Relaxed structures: Rh(111) on ZrSiO4(101) (zircon structure)

The metal film is strained to fit the substrate, and the learned potential PET-MAD placed it. DFT then relaxed the substrate's upper half and the film's two nearest planes, with the rest of the film rigid.

The substrate's slab alone (48 O, 12 Si and 12 Zr atoms), relaxed in r2SCAN+rVV10:
72
Lattice="5.5476 0 0 0.7091 15.924 0 0 0 27.1519" pbc="T T F"
O 4.968 -0.001 5.5
O 1.8 3.21 5.5
O 3.356 5.307 5.5
O 5.735 8.518 5.5
O 1.743 10.615 5.5
O 4.122 13.826 5.5
Zr 0.808 1.458 5.588
Zr 4.743 6.766 5.588
Zr 3.13 12.074 5.588
O 4.733 2.661 5.89
O 3.12 7.969 5.89
O 1.507 13.277 5.89
Si 2.102 4.612 6.243
Si 0.489 9.92 6.243
Si 4.424 15.228 6.243
O 2.374 0.297 6.271
O 0.762 5.605 6.271
O 4.696 10.913 6.271
Si 4.793 2.615 7.475
Si 3.18 7.924 7.475
Si 1.567 13.232 7.475
O 0.576 1.629 7.636
O 4.511 6.937 7.636
O 2.898 12.245 7.636
O 2.226 4.519 7.909
O 0.613 9.827 7.909
O 4.548 15.135 7.909
O 3.516 2.037 8.271
O 4.976 4.005 8.271
O 1.903 7.345 8.271
O 3.363 9.313 8.271
O 5.838 12.653 8.271
O 1.75 14.621 8.271
Zr 2.096 0.502 8.592
Zr 0.483 5.811 8.592
Zr 4.418 11.118 8.592
Zr 3.175 3.815 9.66
Zr 1.562 9.123 9.66
Zr 5.497 14.431 9.66
O 0.327 0.287 9.989
O 1.787 2.258 9.989
O 4.261 5.596 9.989
O 5.722 7.566 9.989
O 2.648 10.903 9.989
O 4.109 12.874 9.989
O 1.461 5.085 10.377
O 5.396 10.393 10.377
O 3.783 15.701 10.377
O 4.717 2.672 10.63
O 3.104 7.98 10.63
O 1.491 13.288 10.63
Si 0.501 1.685 10.777
Si 4.436 6.993 10.777
Si 2.823 12.301 10.777
O 2.923 4.001 12.004
O 1.31 9.309 12.004
O 5.245 14.617 12.004
Si 1.589 4.991 12.053
Si 5.523 10.299 12.053
Si 3.91 15.607 12.053
O 0.568 1.635 12.363
O 4.503 6.943 12.363
O 2.89 12.251 12.363
Zr 4.494 2.837 12.671
Zr 2.881 8.145 12.671
Zr 1.268 13.453 12.671
O 3.501 1.086 12.787
O 0.333 4.296 12.787
O 1.888 6.394 12.787
O 4.267 9.604 12.787
O 5.823 11.702 12.787
O 2.655 14.912 12.787

The strained film alone (56 Rh atoms), relaxed in r2SCAN+rVV10:
56
Lattice="5.5476 0 0 0.7091 15.924 0 0 0 27.1519" pbc="T T F"
Rh 1.136 1.193 15.142
Rh 3.91 1.193 15.142
Rh 2.426 3.468 15.142
Rh 5.2 3.468 15.142
Rh 0.943 5.743 15.142
Rh 3.716 5.743 15.142
Rh 2.233 8.018 15.142
Rh 5.006 8.018 15.142
Rh 0.749 10.293 15.142
Rh 3.523 10.293 15.142
Rh 2.039 12.568 15.142
Rh 4.813 12.568 15.142
Rh 3.329 14.843 15.142
Rh 6.103 14.843 15.142
Rh 2.526 0.47 17.288
Rh 5.299 0.47 17.288
Rh 1.042 2.745 17.288
Rh 3.816 2.745 17.288
Rh 2.332 5.02 17.288
Rh 5.106 5.02 17.288
Rh 0.848 7.295 17.288
Rh 3.622 7.295 17.288
Rh 2.138 9.569 17.288
Rh 4.912 9.569 17.288
Rh 0.654 11.844 17.288
Rh 3.428 11.844 17.288
Rh 1.944 14.119 17.288
Rh 4.718 14.119 17.288
Rh 2.435 2.021 19.433
Rh 5.209 2.021 19.433
Rh 0.951 4.296 19.433
Rh 3.725 4.296 19.433
Rh 2.241 6.571 19.433
Rh 5.015 6.571 19.433
Rh 0.757 8.846 19.433
Rh 3.531 8.846 19.433
Rh 2.047 11.121 19.433
Rh 4.821 11.121 19.433
Rh 3.338 13.396 19.433
Rh 6.111 13.396 19.433
Rh 1.854 15.67 19.433
Rh 4.628 15.67 19.433
Rh 1.08 1.263 21.621
Rh 3.854 1.263 21.621
Rh 2.37 3.538 21.621
Rh 5.144 3.538 21.621
Rh 0.887 5.813 21.621
Rh 3.66 5.813 21.621
Rh 2.177 8.088 21.621
Rh 4.95 8.088 21.621
Rh 0.693 10.362 21.621
Rh 3.467 10.362 21.621
Rh 1.983 12.637 21.621
Rh 4.757 12.637 21.621
Rh 3.273 14.912 21.621
Rh 6.047 14.912 21.621
